Relaxed structures from a DFT study of the bcc Mo(110) / C11b WSi2(110) junction

They can include metastable forms and reference structures, such as a clean host or a free molecule. Learned potentials proposed many of the starting structures, and made any amorphous part.

The stack (50 Mo, 40 Si and 20 W atoms), relaxed in r2SCAN under constraints:
110
Lattice="4.4852 0 0 -0.0547 15.7278 0 0 0 34" pbc="T T F"
Mo 2.243 0 6.5
Mo -0.005 1.573 6.5
Mo 2.232 3.146 6.5
Mo -0.016 4.718 6.5
Mo 2.221 6.291 6.5
Mo -0.027 7.864 6.5
Mo 2.21 9.437 6.5
Mo -0.038 11.009 6.5
Mo 2.199 12.582 6.5
Mo -0.049 14.155 6.5
Mo 0 0 8.722
Mo 2.237 1.573 8.722
Mo -0.011 3.146 8.722
Mo 2.226 4.718 8.722
Mo -0.022 6.291 8.722
Mo 2.215 7.864 8.722
Mo -0.033 9.437 8.722
Mo 2.204 11.009 8.722
Mo -0.044 12.582 8.722
Mo 2.193 14.155 8.722
Mo -0.003 1.571 10.942
Mo 2.23 3.147 10.942
Mo 4.458 4.722 10.947
Mo 2.207 6.293 10.944
Mo 4.447 7.861 10.949
Mo 2.209 9.436 10.945
Mo -0.037 11.01 10.945
Mo 2.21 12.585 10.95
Mo -0.034 14.153 10.944
Mo 2.199 15.724 10.947
Mo 2.237 1.578 13.14
Mo -0.008 3.14 13.14
Mo -0.029 9.442 13.147
Mo 2.201 11.004 13.147
Mo 2.207 4.72 13.166
Mo 4.429 6.297 13.184
Mo 2.195 7.857 13.174
Mo -0.023 12.589 13.175
Mo 2.229 14.149 13.184
Mo -0.034 15.726 13.165
Mo 0.002 1.551 15.292
Mo 2.227 3.167 15.292
Mo 2.202 9.43 15.302
Mo -0.03 11.016 15.302
Mo 2.3 0.029 15.447
Mo 4.414 4.689 15.448
Mo 2.186 6.294 15.407
Mo -0.014 14.152 15.407
Mo 4.394 7.889 15.474
Mo 2.263 12.557 15.475
Si 3.331 1.039 17.665
W 1.113 2.362 17.733
Si 3.381 3.685 17.666
Si 1.194 4.968 17.673
Si 1.196 7.557 17.669
Si 3.349 8.93 17.654
W 1.087 10.226 17.74
Si 3.311 11.522 17.655
Si 0.977 12.895 17.67
Si 0.979 15.484 17.672
W 3.418 6.268 17.812
W 3.24 14.184 17.812
W 2.23 0.404 19.996
Si -0.004 1.711 19.968
Si 2.231 3.013 19.968
W -0.003 4.321 19.996
Si 2.242 5.642 19.985
Si 0.003 6.946 19.983
W 2.225 8.265 19.982
Si -0.027 9.576 19.96
Si 2.2 10.876 19.96
W 4.433 12.187 19.982
Si 2.17 13.506 19.984
Si 4.416 14.81 19.985
Si 3.353 1.049 22.248
Si 3.36 3.675 22.248
Si 3.332 8.911 22.249
Si 3.326 11.541 22.249
W 1.114 2.362 22.264
Si 1.104 4.977 22.254
W 3.349 6.297 22.262
Si 1.108 7.61 22.251
W 1.086 10.226 22.256
Si 1.065 12.841 22.251
W 3.308 14.155 22.262
Si 1.068 15.475 22.254
W 2.242 0.396 24.524
Si 0.004 1.713 24.524
Si 2.224 3.011 24.524
W -0.015 4.328 24.524
Si 2.232 5.645 24.524
Si 4.452 6.943 24.524
W 2.214 8.26 24.524
Si -0.024 9.577 24.524
Si 2.196 10.875 24.524
W -0.042 12.192 24.524
Si 2.205 13.509 24.524
Si 4.425 14.807 24.524
Si 3.352 1.045 26.797
W 1.114 2.362 26.797
Si 3.361 3.679 26.797
Si 1.095 4.977 26.797
W 3.342 6.294 26.797
Si 1.104 7.611 26.797
Si 3.324 8.909 26.797
W 1.086 10.226 26.797
Si 3.333 11.543 26.797
Si 1.068 12.841 26.797
W 3.315 14.158 26.797
Si 1.077 15.475 26.797

The stack (50 Mo, 40 Si and 20 W atoms), relaxed in r2SCAN under constraints:
110
Lattice="4.4852 0 0 -0.0547 15.7278 0 0 0 34" pbc="T T F"
Mo 2.243 0 6.5
Mo -0.005 1.573 6.5
Mo 2.232 3.146 6.5
Mo -0.016 4.718 6.5
Mo 2.221 6.291 6.5
Mo -0.027 7.864 6.5
Mo 2.21 9.437 6.5
Mo -0.038 11.009 6.5
Mo 2.199 12.582 6.5
Mo -0.049 14.155 6.5
Mo 0 0 8.722
Mo 2.237 1.573 8.722
Mo -0.011 3.146 8.722
Mo 2.226 4.718 8.722
Mo -0.022 6.291 8.722
Mo 2.215 7.864 8.722
Mo -0.033 9.437 8.722
Mo 2.204 11.009 8.722
Mo -0.044 12.582 8.722
Mo 2.193 14.155 8.722
Mo 2.243 0 10.946
Mo 4.461 1.571 10.948
Mo 2.206 3.145 10.944
Mo 4.445 4.721 10.943
Mo 2.204 6.294 10.947
Mo -0.027 7.864 10.95
Mo 2.226 9.434 10.947
Mo -0.014 11.007 10.943
Mo 2.225 12.583 10.944
Mo -0.031 14.157 10.948
Mo 4.425 3.139 13.146
Mo 2.181 4.724 13.145
Mo 2.25 11.003 13.145
Mo 0.005 12.588 13.146
Mo 0 0 13.18
Mo 2.193 1.58 13.169
Mo 4.422 6.29 13.168
Mo 2.215 7.864 13.189
Mo 0.008 9.437 13.168
Mo 2.238 14.148 13.169
Mo 2.132 3.164 15.336
Mo 4.374 4.708 15.334
Mo 0.056 11.02 15.333
Mo 2.299 12.563 15.337
Mo 4.426 1.573 15.373
Mo 2.178 6.29 15.368
Mo 2.252 9.437 15.367
Mo 0.005 14.154 15.373
Mo 2.243 0 15.487
Mo -0.027 7.864 15.516
Si 3.469 3.266 17.601
Si 1.206 4.587 17.597
Si 3.225 11.144 17.597
Si 0.962 12.466 17.601
Si 3.409 0.638 17.714
Si 1.155 7.18 17.698
Si 3.277 8.552 17.698
Si 1.022 15.093 17.714
W 1.185 1.938 17.775
W 3.417 5.89 17.778
W 1.014 9.841 17.777
W 3.246 13.793 17.775
W 2.243 0.002 20.001
Si 0.014 1.322 19.979
Si 2.259 2.626 19.966
W 0.009 3.932 19.98
Si 2.247 5.245 19.96
Si -0.006 6.548 19.978
W 2.216 7.866 19.988
Si 4.437 9.183 19.978
Si 2.185 10.486 19.96
W 4.422 11.799 19.98
Si 2.173 13.105 19.966
Si 4.417 14.409 19.98
Si 3.369 3.284 22.24
Si 1.108 4.582 22.243
Si 3.324 11.15 22.243
Si 1.063 12.447 22.24
Si 3.36 0.654 22.251
W 1.124 1.969 22.261
W 3.348 5.9 22.256
Si 1.104 7.214 22.252
Si 3.328 8.518 22.252
W 1.083 9.831 22.256
W 3.308 13.763 22.261
Si 1.071 15.078 22.251
W 2.243 0.002 24.521
Si 0.005 1.319 24.521
Si 2.225 2.616 24.521
W -0.013 3.934 24.521
Si 2.234 5.251 24.521
Si 4.454 6.548 24.521
W 2.216 7.866 24.521
Si -0.022 9.183 24.521
Si 2.198 10.48 24.521
W -0.041 11.798 24.521
Si 2.206 13.115 24.521
Si 4.426 14.412 24.521
Si 3.353 0.65 26.794
W 1.115 1.968 26.794
Si 3.362 3.285 26.794
Si 1.097 4.582 26.794
W 3.344 5.9 26.794
Si 1.106 7.217 26.794
Si 3.326 8.514 26.794
W 1.088 9.832 26.794
Si 3.335 11.149 26.794
Si 1.069 12.446 26.794
W 3.316 13.764 26.794
Si 1.078 15.081 26.794

One of the parted halves (50 Mo atoms), relaxed in r2SCAN with the first 20 atoms held:
50
Lattice="4.4852 0 0 -0.0547 15.7278 0 0 0 34" pbc="T T F"
Mo 2.243 0 6.5
Mo -0.005 1.573 6.5
Mo 2.232 3.146 6.5
Mo -0.016 4.718 6.5
Mo 2.221 6.291 6.5
Mo -0.027 7.864 6.5
Mo 2.21 9.437 6.5
Mo -0.038 11.009 6.5
Mo 2.199 12.582 6.5
Mo -0.049 14.155 6.5
Mo 0 0 8.722
Mo 2.237 1.573 8.722
Mo -0.011 3.146 8.722
Mo 2.226 4.718 8.722
Mo -0.022 6.291 8.722
Mo 2.215 7.864 8.722
Mo -0.033 9.437 8.722
Mo 2.204 11.009 8.722
Mo -0.044 12.582 8.722
Mo 2.193 14.155 8.722
Mo 2.243 -0.001 10.945
Mo -0.006 1.574 10.945
Mo 2.232 3.145 10.945
Mo -0.016 4.719 10.945
Mo 2.221 6.29 10.945
Mo -0.028 7.865 10.945
Mo 2.21 9.436 10.945
Mo -0.038 11.01 10.945
Mo 2.199 12.582 10.945
Mo -0.049 14.156 10.945
Mo 0 0 13.181
Mo 2.237 1.573 13.182
Mo -0.011 3.146 13.182
Mo 2.226 4.718 13.182
Mo -0.022 6.291 13.182
Mo 2.215 7.864 13.182
Mo -0.033 9.437 13.182
Mo 2.204 11.009 13.182
Mo -0.044 12.582 13.182
Mo 2.194 14.155 13.182
Mo 2.243 0 15.291
Mo -0.005 1.573 15.291
Mo 2.233 3.145 15.291
Mo -0.016 4.718 15.291
Mo 2.221 6.291 15.291
Mo -0.027 7.864 15.291
Mo 2.21 9.437 15.292
Mo -0.038 11.01 15.291
Mo 2.2 12.582 15.291
Mo -0.049 14.156 15.291

One of the parted halves (40 Si and 20 W atoms), relaxed in r2SCAN with the first 24 atoms held:
60
Lattice="4.4852 0 0 -0.0547 15.7278 0 0 0 34" pbc="T T F"
W 2.242 0.396 24.524
Si 0.004 1.713 24.524
Si 2.224 3.011 24.524
W -0.015 4.328 24.524
Si 2.232 5.645 24.524
Si 4.452 6.943 24.524
W 2.214 8.26 24.524
Si -0.024 9.577 24.524
Si 2.196 10.875 24.524
W -0.042 12.192 24.524
Si 2.205 13.509 24.524
Si 4.425 14.807 24.524
Si 3.352 1.045 26.797
W 1.114 2.362 26.797
Si 3.361 3.679 26.797
Si 1.095 4.977 26.797
W 3.342 6.294 26.797
Si 1.104 7.611 26.797
Si 3.324 8.909 26.797
W 1.086 10.226 26.797
Si 3.333 11.543 26.797
Si 1.068 12.841 26.797
W 3.315 14.158 26.797
Si 1.077 15.475 26.797
Si 3.328 1.025 17.672
Si 3.379 3.701 17.671
Si 1.072 4.957 17.671
Si 1.122 7.632 17.671
Si 3.3 8.889 17.671
Si 3.351 11.564 17.672
Si 1.044 12.821 17.672
Si 1.095 15.496 17.672
W 1.111 2.363 17.827
W 3.339 6.296 17.827
W 1.083 10.227 17.827
W 3.312 14.159 17.827
W 2.239 0.397 20.014
Si -0.001 1.714 19.961
Si 2.223 3.013 19.96
W 4.468 4.33 20.013
Si 2.228 5.646 19.96
Si 4.452 6.945 19.961
W 2.212 8.261 20.014
Si -0.029 9.578 19.961
Si 2.195 10.877 19.961
W 4.441 12.193 20.014
Si 2.2 13.51 19.961
Si 4.424 14.809 19.961
Si 3.358 1.05 22.25
Si 3.352 3.675 22.25
Si 1.102 4.982 22.25
Si 1.096 7.607 22.25
Si 3.33 8.914 22.25
Si 1.074 12.846 22.25
Si 1.068 15.471 22.25
W 1.112 2.363 22.266
W 3.341 6.295 22.266
W 1.085 10.227 22.267
Si 3.325 11.539 22.25
W 3.314 14.159 22.267
